Computed properties of Zn2Al2S4Se (P-3m1)

Zn2Al2S4Se was derived from Mg2Al2S4Se (P-3m1; itself a constructed crystal) by replacing Mg by Zn.

How was it computed?
We optimised the atoms and lattice with plane-wave rev-vdW-DF2 in VASP, keeping the symmetry. For comparison we relaxed it with the hybrid HSE06+D3(BJ) (VASP) and r2SCAN+D3(BJ) (VASP).

Computing times, on virtual CPUs of a shared Intel Xeon server
Method | k-points | One run
rev-vdW-DF2 (VASP) | 8×8×2 | 88 s on 1 CPU
r2SCAN+D3(BJ) (VASP) | 8×8×2 | 5.3 min on 1 CPU
r2SCAN0 (VASP) | 5×5×1 | 2 min on 4 CPUs
HSE06+D3(BJ) (VASP) | 4×4×1 | 2.3 min on 2 CPUs
One run is the wall time to compute the 9-atom cell from scratch, at fixed geometry with those k-points, plus any analysis of its bands, orbitals and charges, which differs between methods. Semilocal runs correct the energies, forces and stresses of HSE06+D3(BJ) (VASP) for a coarse k-mesh, and a single run's time leaves them out.

The formation energy's elemental references include the S8 molecule. HSE06+D3(BJ) (VASP): In tests on layered crystals, this functional made a layer's own lattice about 1% too small, and put the layers about 3% too close. The HSE06+D3(BJ) k-mesh is coarse, which can put its gap about 0.05 eV off.

Where are the atoms?
The crystal is trigonal, P-3m1 (No. 164), with a = 3.694 Å, c = 15.164 Å. Its sites are Zn 2d (1/3, 2/3, 0.1052); Al 2d (2/3, 1/3, 0.3322); S 2d (1/3, 2/3, 0.3961), 2d (2/3, 1/3, 0.1884); Se 1a (0, 0, 0).

What does the calculation predict?
Property | Method and value
Band gap (eV) | rev-vdW-DF2 gives 0.20, HSE06+D3(BJ) gives 0.99, r2SCAN+D3(BJ) gives 0.60
Formation energy (eV/atom) | rev-vdW-DF2 gives −0.918, HSE06+D3(BJ) gives −1.018, r2SCAN+D3(BJ) gives −1.018
Volume per atom (Å³) | rev-vdW-DF2 gives 19.91, HSE06+D3(BJ) gives 19.01, r2SCAN+D3(BJ) gives 19.53
Bulk modulus (GPa) | rev-vdW-DF2 gives 47
Harmonic-mean electron mass (m_e) | HSE06+D3(BJ) gives 0.303, r2SCAN+D3(BJ) gives 0.311

r2SCAN0 typically makes a semiconductor's gap 0.7 eV too wide. The hybrid r2SCAN0 in the program VASP disagrees on the band gap, giving 1.97 eV.

What is known of its stability?
At 0 K, rev-vdW-DF2 finds it unstable, with imaginary vibration at the zone centre (down to 27i cm⁻¹).